Relaxed surfaces of Ta5W2C5 (P4/nmm)

Miller indices refer to the conventional cell with roughly a = 3.2 Å, c = 28.8 Å. A slab's termination, or an adsorbate's site, needn't be the most stable one. Unless it was free, the lattice is the bulk crystal's, which may come from another functional.

A (001) slab with H added as an adsorbate (C40HTa40W16), relaxed in r2SCAN with the first 48 atoms held:
97
Lattice="6.3202 0 0 0 6.3202 0 0 0 41.4459" pbc="T T F"
C 1.58 0 6.158
C 4.74 0 6.158
C 1.58 3.16 6.158
C 4.74 3.16 6.158
Ta 0 1.58 6.359
Ta 3.16 1.58 6.359
Ta 0 4.74 6.359
Ta 3.16 4.74 6.359
C 0 1.58 8.424
C 3.16 1.58 8.424
C 0 4.74 8.424
C 3.16 4.74 8.424
Ta 1.58 0 8.492
Ta 4.74 0 8.492
Ta 1.58 3.16 8.492
Ta 4.74 3.16 8.492
Ta 0 1.58 10.626
Ta 3.16 1.58 10.626
Ta 0 4.74 10.626
Ta 3.16 4.74 10.626
C 1.58 0 10.703
C 4.74 0 10.703
C 1.58 3.16 10.703
C 4.74 3.16 10.703
Ta 1.58 0 12.944
Ta 4.74 0 12.944
C 0 1.58 12.909
C 3.16 1.58 12.909
Ta 1.58 3.16 12.944
Ta 4.74 3.16 12.944
C 0 4.74 12.909
C 3.16 4.74 12.909
C 1.58 0 15.068
C 4.74 0 15.068
C 1.58 3.16 15.068
C 4.74 3.16 15.068
Ta 0 1.58 15.172
Ta 3.16 1.58 15.172
Ta 0 4.74 15.172
Ta 3.16 4.74 15.172
W 1.58 0 17.162
W 4.74 0 17.162
W 1.58 3.16 17.162
W 4.74 3.16 17.162
W 0 1.58 18.645
W 3.16 1.58 18.645
W 0 4.74 18.645
W 3.16 4.74 18.645
W 1.58 0 20.301
W 4.74 0 20.301
W 1.58 3.16 20.301
W 4.74 3.16 20.301
W 0 1.58 21.786
W 3.16 1.58 21.786
W 0 4.74 21.786
W 3.16 4.74 21.786
Ta 1.58 0 23.776
Ta 4.74 0 23.777
Ta 1.58 3.16 23.777
Ta 4.74 3.16 23.775
C 0 1.58 23.878
C 3.16 1.58 23.878
C 0 4.74 23.878
C 3.16 4.74 23.878
C 1.58 0 26.028
C 4.74 0 26.039
Ta 0.002 1.578 26.002
Ta 3.158 1.578 26.002
C 1.58 3.16 26.039
C 4.74 3.16 26.039
Ta 0.002 4.743 26.002
Ta 3.158 4.743 26.002
C 3.169 1.588 28.249
C 6.312 1.588 28.249
C 3.169 4.732 28.249
C 6.312 4.732 28.249
Ta 1.58 0 28.293
Ta 4.74 0 28.326
Ta 1.58 3.16 28.326
Ta 4.74 3.16 28.33
C 1.58 0 30.515
C 4.74 0 30.528
Ta 0.069 1.511 30.47
Ta 3.091 1.511 30.47
C 1.58 3.16 30.528
C 4.74 3.16 30.518
Ta 0.069 4.809 30.47
Ta 3.091 4.809 30.47
Ta 4.74 0 32.599
Ta 1.58 3.16 32.599
Ta 4.74 3.16 32.558
Ta 1.58 0 32.788
C 3.173 1.593 32.767
C 6.307 1.593 32.767
C 3.173 4.727 32.767
C 6.307 4.727 32.767
H 1.58 0 34.59

A (001) slab with H added as an adsorbate (C40HTa40W16), relaxed in r2SCAN with the first 48 atoms held:
97
Lattice="6.3202 0 0 0 6.3202 0 0 0 41.4459" pbc="T T F"
C 1.58 0 6.158
C 4.74 0 6.158
C 1.58 3.16 6.158
C 4.74 3.16 6.158
Ta 0 1.58 6.359
Ta 3.16 1.58 6.359
Ta 0 4.74 6.359
Ta 3.16 4.74 6.359
C 0 1.58 8.424
C 3.16 1.58 8.424
C 0 4.74 8.424
C 3.16 4.74 8.424
Ta 1.58 0 8.492
Ta 4.74 0 8.492
Ta 1.58 3.16 8.492
Ta 4.74 3.16 8.492
Ta 0 1.58 10.626
Ta 3.16 1.58 10.626
Ta 0 4.74 10.626
Ta 3.16 4.74 10.626
C 1.58 0 10.703
C 4.74 0 10.703
C 1.58 3.16 10.703
C 4.74 3.16 10.703
Ta 1.58 0 12.944
Ta 4.74 0 12.944
C 0 1.58 12.909
C 3.16 1.58 12.909
Ta 1.58 3.16 12.944
Ta 4.74 3.16 12.944
C 0 4.74 12.909
C 3.16 4.74 12.909
C 1.58 0 15.068
C 4.74 0 15.068
C 1.58 3.16 15.068
C 4.74 3.16 15.068
Ta 0 1.58 15.172
Ta 3.16 1.58 15.172
Ta 0 4.74 15.172
Ta 3.16 4.74 15.172
W 1.58 0 17.162
W 4.74 0 17.162
W 1.58 3.16 17.162
W 4.74 3.16 17.162
W 0 1.58 18.645
W 3.16 1.58 18.645
W 0 4.74 18.645
W 3.16 4.74 18.645
W 1.581 0.002 20.302
W 4.742 0.002 20.302
W 1.581 3.161 20.302
W 4.742 3.161 20.302
W 0.003 1.582 21.79
W 3.163 1.582 21.788
W 0.003 4.742 21.788
W 3.163 4.742 21.788
Ta 1.584 0.004 23.781
Ta 4.745 0.004 23.781
Ta 1.584 3.163 23.782
Ta 4.745 3.163 23.782
C 0.004 1.584 23.884
C 3.165 1.584 23.879
C 0.004 4.744 23.879
C 3.165 4.744 23.876
C 1.586 0.005 26.04
C 4.746 0.005 26.04
Ta 0.006 1.585 26.005
Ta 3.166 1.585 26.002
C 1.586 3.166 26.04
C 4.746 3.165 26.04
Ta 0.006 4.745 26.002
Ta 3.166 4.745 25.99
C 3.167 1.587 28.243
C 0.007 4.747 28.243
C 3.167 4.747 28.24
Ta 1.588 0.006 28.325
Ta 4.747 0.006 28.325
C 0.007 1.586 28.271
Ta 1.588 3.168 28.325
Ta 4.747 3.168 28.325
Ta 0.008 1.588 30.447
C 1.59 0.004 30.523
C 4.745 0.004 30.523
Ta 3.168 1.587 30.458
C 1.59 3.17 30.523
C 4.745 3.17 30.523
Ta 0.008 4.748 30.458
Ta 3.168 4.747 30.458
Ta 1.614 3.194 32.58
Ta 4.722 3.194 32.581
Ta 1.614 6.302 32.581
Ta 4.723 6.302 32.581
C 3.167 1.588 32.817
C 0.008 4.745 32.817
C 3.168 4.747 32.799
C 0.008 1.587 33.046
H 0.01 1.6 34.16

A (001) slab with S added as an adsorbate (C40STa40W16), relaxed in r2SCAN with the first 48 atoms held:
97
Lattice="6.3202 0 0 0 6.3202 0 0 0 41.4459" pbc="T T F"
C 1.58 0 6.158
C 4.74 0 6.158
C 1.58 3.16 6.158
C 4.74 3.16 6.158
Ta 0 1.58 6.359
Ta 3.16 1.58 6.359
Ta 0 4.74 6.359
Ta 3.16 4.74 6.359
C 0 1.58 8.424
C 3.16 1.58 8.424
C 0 4.74 8.424
C 3.16 4.74 8.424
Ta 1.58 0 8.492
Ta 4.74 0 8.492
Ta 1.58 3.16 8.492
Ta 4.74 3.16 8.492
Ta 0 1.58 10.626
Ta 3.16 1.58 10.626
Ta 0 4.74 10.626
Ta 3.16 4.74 10.626
C 1.58 0 10.703
C 4.74 0 10.703
C 1.58 3.16 10.703
C 4.74 3.16 10.703
Ta 1.58 0 12.944
Ta 4.74 0 12.944
C 0 1.58 12.909
C 3.16 1.58 12.909
Ta 1.58 3.16 12.944
Ta 4.74 3.16 12.944
C 0 4.74 12.909
C 3.16 4.74 12.909
C 1.58 0 15.068
C 4.74 0 15.068
C 1.58 3.16 15.068
C 4.74 3.16 15.068
Ta 0 1.58 15.172
Ta 3.16 1.58 15.172
Ta 0 4.74 15.172
Ta 3.16 4.74 15.172
W 1.58 0 17.162
W 4.74 0 17.162
W 1.58 3.16 17.162
W 4.74 3.16 17.162
W 0 1.58 18.645
W 3.16 1.58 18.645
W 0 4.74 18.645
W 3.16 4.74 18.645
W 1.58 3.159 20.301
W 4.74 3.159 20.301
W 1.58 6.319 20.301
W 4.74 6.319 20.301
W 0 1.578 21.789
W 3.16 1.578 21.786
W 0 4.739 21.786
W 3.16 4.739 21.786
Ta 1.581 3.158 23.778
Ta 4.739 3.158 23.778
Ta 1.581 6.316 23.78
Ta 4.739 6.316 23.78
C 0 1.577 23.881
C 3.16 1.577 23.877
C 0 4.737 23.877
C 3.16 4.736 23.876
Ta 0 1.576 26
Ta 3.16 1.576 25.997
C 1.58 3.155 26.036
C 4.74 3.155 26.036
Ta 0 4.736 26
Ta 3.16 4.734 25.998
C 1.58 6.316 26.037
C 4.74 6.316 26.037
C 3.16 1.583 28.246
C 0 4.728 28.245
C 3.16 4.738 28.237
C 0 1.577 28.272
Ta 1.585 3.156 28.325
Ta 4.735 3.156 28.325
Ta 1.585 6.318 28.308
Ta 4.735 6.318 28.308
Ta 3.16 4.753 30.45
Ta 0 1.542 30.483
Ta 3.16 1.502 30.47
C 1.58 3.155 30.505
C 4.74 3.155 30.505
Ta 0 4.804 30.465
C 1.579 6.313 30.526
C 4.741 6.313 30.526
Ta 1.615 3.211 32.555
Ta 4.706 3.211 32.555
Ta 1.621 6.291 32.648
Ta 4.699 6.291 32.648
C 0 4.701 32.715
C 0 1.648 32.819
C 3.16 1.605 32.813
C 3.16 4.759 32.837
S 0 0.863 34.463

A (001) slab with S added as an adsorbate (C40STa40W16), relaxed in r2SCAN with the first 48 atoms held:
97
Lattice="6.3202 0 0 0 6.3202 0 0 0 41.4459" pbc="T T F"
C 1.58 0 6.158
C 4.74 0 6.158
C 1.58 3.16 6.158
C 4.74 3.16 6.158
Ta 0 1.58 6.359
Ta 3.16 1.58 6.359
Ta 0 4.74 6.359
Ta 3.16 4.74 6.359
C 0 1.58 8.424
C 3.16 1.58 8.424
C 0 4.74 8.424
C 3.16 4.74 8.424
Ta 1.58 0 8.492
Ta 4.74 0 8.492
Ta 1.58 3.16 8.492
Ta 4.74 3.16 8.492
Ta 0 1.58 10.626
Ta 3.16 1.58 10.626
Ta 0 4.74 10.626
Ta 3.16 4.74 10.626
C 1.58 0 10.703
C 4.74 0 10.703
C 1.58 3.16 10.703
C 4.74 3.16 10.703
Ta 1.58 0 12.944
Ta 4.74 0 12.944
C 0 1.58 12.909
C 3.16 1.58 12.909
Ta 1.58 3.16 12.944
Ta 4.74 3.16 12.944
C 0 4.74 12.909
C 3.16 4.74 12.909
C 1.58 0 15.068
C 4.74 0 15.068
C 1.58 3.16 15.068
C 4.74 3.16 15.068
Ta 0 1.58 15.172
Ta 3.16 1.58 15.172
Ta 0 4.74 15.172
Ta 3.16 4.74 15.172
W 1.58 0 17.162
W 4.74 0 17.162
W 1.58 3.16 17.162
W 4.74 3.16 17.162
W 0 1.58 18.645
W 3.16 1.58 18.645
W 0 4.74 18.645
W 3.16 4.74 18.645
W 1.58 0 20.302
W 4.74 0 20.302
W 1.58 3.16 20.302
W 4.74 3.16 20.301
W 0 1.58 21.787
W 3.16 1.58 21.787
W 0 4.74 21.787
W 3.16 4.74 21.787
Ta 1.58 0 23.768
Ta 4.74 0 23.771
Ta 1.58 3.16 23.771
Ta 4.74 3.16 23.768
C 3.161 1.581 23.886
C 6.319 1.581 23.886
C 3.161 4.739 23.886
C 6.319 4.739 23.886
C 1.58 0 26.022
C 4.74 0 26.044
Ta 0.005 1.575 26.012
Ta 3.155 1.575 26.012
C 1.58 3.16 26.044
C 4.74 3.16 26.043
Ta 0.005 4.745 26.012
Ta 3.155 4.745 26.012
Ta 1.58 0 28.28
Ta 4.74 0 28.342
C 3.173 1.593 28.261
C 6.307 1.593 28.261
Ta 1.58 3.16 28.342
Ta 4.74 3.16 28.336
C 3.173 4.727 28.261
C 6.307 4.727 28.261
C 4.74 0 30.538
Ta 0.081 1.5 30.477
Ta 3.08 1.5 30.477
C 1.58 3.16 30.538
C 4.74 3.16 30.532
Ta 0.081 4.821 30.477
Ta 3.08 4.821 30.477
C 1.58 0 30.588
Ta 4.74 0 32.613
Ta 1.58 3.16 32.613
Ta 4.74 3.16 32.574
C 3.176 1.596 32.762
C 6.304 1.596 32.762
C 3.176 4.724 32.762
C 6.304 4.724 32.762
Ta 1.58 0 33.185
S 1.58 0 35.365

A (001) slab with S added as an adsorbate (C40STa40W16), relaxed in r2SCAN with the first 48 atoms held:
97
Lattice="6.3202 0 0 0 6.3202 0 0 0 41.4459" pbc="T T F"
C 1.58 0 6.158
C 4.74 0 6.158
C 1.58 3.16 6.158
C 4.74 3.16 6.158
Ta 0 1.58 6.359
Ta 3.16 1.58 6.359
Ta 0 4.74 6.359
Ta 3.16 4.74 6.359
C 0 1.58 8.424
C 3.16 1.58 8.424
C 0 4.74 8.424
C 3.16 4.74 8.424
Ta 1.58 0 8.492
Ta 4.74 0 8.492
Ta 1.58 3.16 8.492
Ta 4.74 3.16 8.492
Ta 0 1.58 10.626
Ta 3.16 1.58 10.626
Ta 0 4.74 10.626
Ta 3.16 4.74 10.626
C 1.58 0 10.703
C 4.74 0 10.703
C 1.58 3.16 10.703
C 4.74 3.16 10.703
Ta 1.58 0 12.944
Ta 4.74 0 12.944
C 0 1.58 12.909
C 3.16 1.58 12.909
Ta 1.58 3.16 12.944
Ta 4.74 3.16 12.944
C 0 4.74 12.909
C 3.16 4.74 12.909
C 1.58 0 15.068
C 4.74 0 15.068
C 1.58 3.16 15.068
C 4.74 3.16 15.068
Ta 0 1.58 15.172
Ta 3.16 1.58 15.172
Ta 0 4.74 15.172
Ta 3.16 4.74 15.172
W 1.58 0 17.162
W 4.74 0 17.162
W 1.58 3.16 17.162
W 4.74 3.16 17.162
W 0 1.58 18.645
W 3.16 1.58 18.645
W 0 4.74 18.645
W 3.16 4.74 18.645
W 1.579 0.001 20.302
W 4.739 0.001 20.302
W 1.579 3.161 20.302
W 4.739 3.161 20.302
W 3.158 1.582 21.788
W 6.318 1.582 21.791
W 3.158 4.742 21.787
W 6.318 4.743 21.788
Ta 1.577 0.003 23.783
Ta 4.735 0.003 23.781
Ta 1.577 3.165 23.781
Ta 4.736 3.165 23.78
C 3.156 1.584 23.879
C 6.316 1.584 23.882
C 3.156 4.744 23.877
C 6.316 4.744 23.879
C 1.575 0.006 26.039
C 4.735 0.005 26.039
Ta 3.154 1.585 26.001
Ta 6.313 1.587 26.002
C 1.575 3.165 26.039
C 4.736 3.165 26.039
Ta 3.158 4.742 26
Ta 6.316 4.746 26.001
C 3.158 1.591 28.247
C 3.153 4.747 28.239
C 6.309 4.742 28.247
Ta 1.577 0.003 28.305
Ta 4.727 0 28.32
C 6.313 1.587 28.278
Ta 1.58 3.173 28.32
Ta 4.729 3.171 28.329
C 1.575 0.005 30.524
C 4.735 0.006 30.523
Ta 3.114 1.543 30.467
Ta 0.011 1.569 30.488
C 1.574 3.166 30.523
C 4.733 3.168 30.509
Ta 0.037 4.787 30.467
Ta 3.142 4.758 30.455
Ta 1.595 3.21 32.6
Ta 4.673 3.227 32.556
Ta 1.612 6.288 32.646
Ta 4.691 6.305 32.6
C 6.279 1.621 32.737
C 3.158 1.608 32.77
C 6.292 4.742 32.77
C 3.138 4.762 32.849
S 0.313 1.267 34.47
